Relaxed surfaces of MoOs8Re (Amm2)

Miller indices refer to the conventional cell with roughly a = 4.3 Å, b = 13.7 Å, c = 4.8 Å. A slab's termination, or an adsorbate's site, needn't be the most stable one. Unless it was free, the lattice is the bulk crystal's, which may come from another functional.

A (100) slab (3 Mo, 24 Os and 3 Re atoms), relaxed in r2SCAN with the first 10 atoms held:
30
Lattice="4.7585 0 0 2.3793 6.8874 0 0 0 25.4302" pbc="T T F"
Re 3.135 0 11.63
Os 0.784 1.401 11.63
Os 3.182 2.749 11.63
Os 5.562 4.138 11.63
Os 3.163 5.487 11.63
Mo 0.019 0 13.8
Os 2.394 1.401 13.8
Os 4.753 2.772 13.8
Os 2.374 4.116 13.8
Os 4.773 5.487 13.8
Re 3.16 0 7.384
Os 0.785 1.399 7.359
Os 3.176 2.763 7.372
Os 5.555 4.125 7.372
Os 3.164 5.488 7.359
Mo 0.02 0 9.444
Os 2.395 1.389 9.432
Os 4.755 2.767 9.441
Os 2.375 4.121 9.441
Os 4.775 5.498 9.432
Re 3.143 0 16.002
Os 0.776 1.384 15.998
Os 3.182 2.747 15.98
Os 5.561 4.14 15.98
Os 3.155 5.503 15.998
Mo 0.005 0 18.092
Os 2.388 1.42 18.062
Os 4.763 2.799 18.059
Os 2.384 4.089 18.059
Os 4.767 5.468 18.062

A (001) slab (5 Mo, 40 Os and 5 Re atoms), relaxed in r2SCAN with the first 20 atoms held:
50
Lattice="4.3401 0 0 0 13.7748 0 0 0 24.9054" pbc="T T F"
Re 2.17 0 10.431
Os 2.17 2.749 10.478
Os 2.17 5.487 10.458
Os 2.17 8.288 10.458
Os 2.17 11.026 10.478
Os 0 2.772 12.049
Os 0 11.003 12.049
Mo 0 0 12.072
Os 0 5.487 12.068
Os 0 8.288 12.068
Os 2.17 1.401 12.838
Re 2.17 6.887 12.81
Os 2.17 12.374 12.838
Os 2.17 4.138 12.857
Os 2.17 9.637 12.857
Os 0 1.401 14.448
Os 0 4.116 14.428
Os 0 9.659 14.428
Os 0 12.374 14.448
Mo 0 6.887 14.452
Mo 0 0 7.384
Os 0 2.813 7.417
Os 0 5.497 7.402
Os 0 8.277 7.402
Os 0 10.962 7.417
Os 2.17 1.386 8.109
Os 2.17 4.16 8.109
Re 2.17 6.887 8.092
Os 2.17 9.615 8.109
Os 2.17 12.389 8.109
Os 0 1.368 9.666
Os 0 4.118 9.663
Mo 0 6.887 9.691
Os 0 9.657 9.663
Os 0 12.407 9.666
Re 2.17 0 15.206
Os 2.17 2.74 15.246
Os 2.17 5.519 15.227
Os 2.17 8.256 15.227
Os 2.17 11.035 15.246
Mo 0 0 16.809
Os 0 2.761 16.798
Os 0 5.51 16.816
Os 0 8.264 16.816
Os 0 11.014 16.798
Os 2.17 1.413 17.499
Os 2.17 4.117 17.488
Re 2.17 6.887 17.454
Os 2.17 9.657 17.488
Os 2.17 12.362 17.499

A (051) slab (5 Mo, 40 Os and 5 Re atoms), relaxed in r2SCAN with the first 20 atoms held:
50
Lattice="4.3401 0 0 0 13.7462 0 0 0 24.9637" pbc="T T F"
Os 0 2.762 10.521
Mo 0 5.526 10.503
Os 0 8.283 10.481
Os 0 11.012 10.477
Os 0 13.745 10.506
Os 2.17 0.013 12.093
Os 2.17 2.768 12.083
Os 2.17 5.486 12.099
Re 2.17 8.223 12.065
Os 2.17 11.008 12.058
Os 0 1.384 12.861
Os 0 4.117 12.89
Os 0 6.88 12.905
Mo 0 9.644 12.887
Os 0 12.401 12.865
Os 2.17 1.38 14.443
Re 2.17 12.341 14.449
Os 2.17 4.131 14.477
Os 2.17 6.886 14.467
Os 2.17 9.604 14.483
Os 2.17 2.806 7.408
Os 2.17 10.952 7.442
Re 2.17 13.693 7.432
Os 2.17 5.533 7.457
Os 2.17 8.274 7.453
Mo 0 1.408 8.133
Os 0 4.174 8.095
Os 0 6.878 8.113
Os 0 9.662 8.13
Os 0 12.409 8.121
Os 2.17 1.358 9.701
Re 2.17 4.118 9.669
Os 2.17 6.885 9.695
Os 2.17 9.637 9.714
Os 2.17 12.406 9.689
Mo 0 0.001 15.281
Os 0 2.8 15.263
Os 0 5.487 15.26
Os 0 8.233 15.267
Os 0 11 15.272
Re 2.17 2.711 16.791
Os 2.17 5.472 16.823
Os 2.17 8.235 16.837
Os 2.17 11.014 16.825
Os 2.17 13.715 16.858
Os 0 1.324 17.544
Os 0 6.945 17.522
Os 0 9.606 17.509
Os 0 12.356 17.525
Mo 0 4.157 17.583

A (151) slab (5 Mo, 40 Os and 5 Re atoms), relaxed in r2SCAN with the first 10 atoms held:
50
Lattice="6.4405 0 0 -2.349 10.5689 0 0 0 23.3157" pbc="T T F"
Os -0.004 1.809 11.495
Os 4.679 3.901 11.469
Os 2.935 6 11.473
Mo 1.18 8.127 11.493
Os -0.58 10.258 11.508
Os 3.814 1.381 11.833
Os 2.056 3.502 11.841
Os 0.284 5.607 11.811
Re -1.495 7.75 11.816
Os 3.208 9.865 11.846
Os 4.712 0.277 7.376
Mo 2.928 2.485 7.351
Os 1.163 4.494 7.427
Os -0.623 6.666 7.432
Os 4.079 8.761 7.414
Re 0.171 2.029 7.697
Os 4.998 4.189 7.729
Os 3.235 6.248 7.708
Os 1.489 8.38 7.717
Os -0.247 10.506 7.688
Os 4.676 2.134 9.411
Os 2.906 4.247 9.397
Os 1.16 6.347 9.371
Os -0.576 8.431 9.386
Mo -2.319 10.555 9.387
Os 2.051 1.746 9.702
Os 0.301 3.81 9.733
Os 4.978 5.94 9.729
Os 3.208 8.045 9.694
Re 1.441 10.172 9.674
Os 1.748 1.477 13.585
Os 0.014 3.554 13.61
Mo 4.685 5.706 13.622
Os 2.936 7.824 13.625
Os 1.157 9.937 13.606
Os 5.58 1.06 13.92
Os 3.806 3.16 13.91
Re 2.009 5.323 13.927
Os 0.28 7.426 13.932
Os -1.457 9.512 13.932
Os 3.481 1.093 15.606
Os -0.051 5.333 15.629
Os 4.653 7.503 15.623
Os 2.904 9.604 15.599
Mo 1.906 3.347 15.692
Os 0.841 0.83 15.9
Re 5.543 2.823 15.89
Os 3.83 5.026 15.933
Os 2.065 7.081 15.889
Os 0.327 9.191 15.896
